Relaxed point defects in Cu2SiSe3 (Cc)

Each is one defect in a periodic cell, named by the atoms that it adds and removes. Nearby atoms may have rearranged, and its site needn't be the most stable one. Unless it was free, the lattice is the bulk crystal's, which may come from another functional.

One interstitial H atom (Cu24HSe36Si12, charge +1), loosely relaxed in r2SCAN:
73
Lattice="-10.0292 5.849 0.1053 -10.0292 -5.849 0.1053 2.502 0 12.6609" pbc="T T T"
Si -6.506 -1.818 0.119
H -8.869 -3.661 0.193
Si -13.315 -1.927 0.241
Si -9.924 3.857 0.206
Se -4.362 2.051 0.803
Se -7.464 -3.817 0.865
Se -11.156 -1.959 0.934
Se -4.391 -1.951 0.853
Se -1.103 -0.117 0.93
Se -7.749 0.002 0.948
Se -11.017 1.999 0.876
Se -7.775 3.871 0.9
Se -14.423 0.015 1.03
Cu -7.775 -3.837 3.246
Cu -4.479 -1.953 3.232
Cu -4.414 2.022 3.185
Cu -11.18 -1.96 3.314
Cu -11.103 2.016 3.256
Cu -7.823 3.884 3.275
Si -7.67 -0.093 3.388
Si -0.998 -0.102 3.351
Si -14.366 -0.102 3.454
Se -5.497 0.046 3.99
Se -15.543 -1.894 4.135
Se -8.862 -1.889 4.054
Se -18.873 0.033 4.14
Se -12.192 0.045 4.063
Se -12.2 3.944 4.114
Se -12.16 -3.988 4.196
Se -15.497 1.865 4.218
Se -8.816 1.858 4.151
Cu -8.799 -5.823 6.424
Cu -8.72 -1.95 6.424
Cu -5.454 0.029 6.378
Cu -15.397 -1.948 6.499
Cu -12.134 0.02 6.45
Cu -12.057 3.901 6.476
Si -12.024 -3.896 6.599
Si -15.374 1.949 6.631
Si -8.683 1.949 6.558
Se -6.435 -2.018 7.136
Se -13.118 -2.021 7.22
Se -3.148 0.007 7.245
Se -6.521 1.976 7.21
Se -9.774 3.825 7.189
Se -9.863 -3.872 7.259
Se -9.834 0.004 7.319
Se -13.21 1.97 7.276
Se -16.522 -0.004 7.389
Cu -6.457 -1.959 9.514
Cu -9.887 -3.879 9.642
Cu -13.194 -2.025 9.598
Si -3.058 0.12 9.642
Cu -13.225 1.935 9.641
Cu -6.553 1.949 9.577
Cu -9.861 3.829 9.569
Si -9.758 0.09 9.726
Si -16.439 0.053 9.794
Se -7.546 -3.927 10.312
Se -0.891 -0.033 10.278
Se -4.252 1.894 10.348
Se -4.18 -1.864 10.402
Se -14.267 -0.048 10.417
Se -7.585 -0.035 10.356
Se -10.932 1.887 10.421
Se -10.908 -1.86 10.5
Se -7.568 3.97 10.466
Cu -8.145 -3.995 12.541
Cu -7.545 -0.038 12.736
Cu -0.872 0.035 12.661
Cu -4.138 1.948 12.713
Cu -14.192 -0.086 12.793
Cu -10.787 1.948 12.785

One interstitial H atom (Cu24HSe36Si12, charge -1), loosely relaxed in r2SCAN:
73
Lattice="-10.0292 5.849 0.1053 -10.0292 -5.849 0.1053 2.502 0 12.6609" pbc="T T T"
Si -13.365 -1.872 0.244
Si -6.617 -1.949 0.177
Cu -10.075 -0.021 0.157
Si -9.972 3.889 0.212
Se -4.359 2.026 0.735
Se -7.705 -3.83 0.783
Se -4.452 -1.999 0.814
Se -11.099 2.039 0.841
Se -11.179 -1.983 0.901
Se -1.08 -0.002 0.866
Se -7.81 3.902 0.86
Se -7.76 0.005 0.954
Se -14.449 -0.078 1.062
Cu -4.433 2.021 3.104
Cu -7.842 -3.793 3.152
Cu -4.491 -1.904 3.182
Cu -11.106 2.09 3.218
Cu -7.87 3.915 3.24
Cu -11.201 -1.952 3.273
Si -1.022 -0.074 3.279
Si -7.699 -0.083 3.361
Se -12.126 0.09 4.042
Se -5.528 0.071 3.984
Se -15.616 -1.952 4.109
Se -8.89 -1.865 4.056
Se -18.91 0.069 4.116
Se -8.828 1.875 4.14
Se -12.23 3.991 4.091
Se -12.192 -3.971 4.159
Se -15.596 1.983 4.216
Si -14.396 -0.052 4.266
H -14.405 0.017 5.76
Cu -8.813 -5.821 6.413
Cu -8.702 -1.967 6.424
Cu -5.474 -0.028 6.373
Cu -5.46 3.752 6.395
Cu -12.016 0.052 6.451
Cu -12.094 3.895 6.462
Si -12.062 -3.889 6.571
Si -8.707 1.926 6.552
Si -15.401 1.953 6.589
Se -9.796 3.814 7.149
Se -9.9 -3.875 7.233
Se -13.146 -2.012 7.182
Se -6.458 -2.035 7.203
Se -3.171 0.008 7.242
Se -9.81 -0.019 7.343
Se -6.573 1.885 7.277
Se -13.227 1.979 7.286
Se -16.561 -0.031 7.39
Cu -9.871 3.844 9.531
Cu -9.914 -3.901 9.615
Cu -13.211 -1.999 9.567
Cu -6.534 -2.015 9.567
Si -3.105 0.093 9.658
Cu -6.587 1.943 9.658
Cu -13.264 1.95 9.658
Si -16.478 0.088 9.78
Si -9.782 0.08 9.755
Se -0.93 -0.042 10.273
Se -4.26 1.906 10.339
Se -7.621 -3.97 10.382
Se -4.241 -1.866 10.432
Se -7.617 -0.051 10.414
Se -14.311 -0.041 10.414
Se -10.944 1.9 10.397
Se -10.919 -1.875 10.47
Se -7.598 3.986 10.462
Cu -0.881 -0.03 12.676
Cu -4.152 1.961 12.72
Cu -7.501 -3.891 12.754
Cu -14.159 -0.019 12.808
Cu -10.919 1.824 12.78

One interstitial H atom (Cu24HSe36Si12, atomic moments summing to 0.6 μB), loosely relaxed in r2SCAN:
73
Lattice="-10.0292 5.849 0.1053 -10.0292 -5.849 0.1053 2.502 0 12.6609" pbc="T T T"
Cu -13.298 1.954 0.139
Si -13.318 -1.952 0.243
Si -9.917 3.85 0.231
H -8.856 -3.668 0.283
Se -4.44 -1.981 0.839
Se -4.372 2.033 0.802
Se -7.446 -3.863 0.883
Se -11.149 -1.965 0.913
Se -1.102 -0.111 0.926
Se -11.02 1.994 0.882
Se -7.768 3.843 0.916
Se -14.414 -0.001 1.027
Se -7.755 -0.026 1.041
Cu -4.507 -1.943 3.217
Cu -4.432 2.017 3.186
Cu -7.75 -3.816 3.258
Cu -11.15 -1.958 3.29
Si -0.998 -0.093 3.348
Cu -11.11 2.036 3.264
Cu -7.838 3.893 3.304
Si -14.365 -0.105 3.45
Si -7.727 0.002 3.394
Se -12.185 0.038 4.039
Se -5.525 0.057 3.997
Se -15.546 -1.891 4.138
Se -8.858 -1.86 4.054
Se -18.879 0.058 4.147
Se -12.216 3.968 4.108
Se -12.159 -3.969 4.172
Se -15.494 1.865 4.205
Se -8.861 1.911 4.263
Cu -8.799 -5.808 6.429
Cu -8.744 -1.924 6.417
Cu -12.113 -0.017 6.433
Cu -5.47 0.048 6.379
Cu -15.411 -1.951 6.504
Cu -12.061 3.916 6.472
Si -12.027 -3.876 6.569
Si -15.375 1.957 6.611
Si -8.719 2.019 6.618
Se -6.447 -2.019 7.104
Se -9.873 -3.848 7.243
Se -13.127 -2.019 7.228
Se -3.146 0.04 7.209
Se -13.199 1.95 7.201
Se -6.542 1.993 7.234
Se -9.83 0.025 7.348
Se -9.804 3.887 7.272
Se -16.518 0.003 7.39
Cu -6.43 -1.955 9.482
Cu -9.865 -3.866 9.623
Cu -13.202 -2.071 9.614
Si -3.053 0.076 9.595
Cu -13.151 1.867 9.555
Cu -6.547 1.943 9.594
Cu -9.846 3.852 9.641
Si -9.741 0.079 9.742
Si -16.429 0.056 9.796
Se -4.109 -1.916 10.183
Se -7.527 -3.92 10.306
Se -0.891 -0.002 10.286
Se -14.251 -0.056 10.406
Se -7.567 -0.053 10.37
Se -4.245 1.843 10.354
Se -10.908 1.878 10.436
Se -10.91 -1.869 10.502
Se -7.552 3.966 10.49
Cu -8.104 -4.009 12.542
Si -4.065 -1.818 12.688
Cu -0.897 -0.004 12.681
Cu -4.164 1.879 12.726
Cu -14.185 -0.114 12.793
Cu -7.505 -0.032 12.758
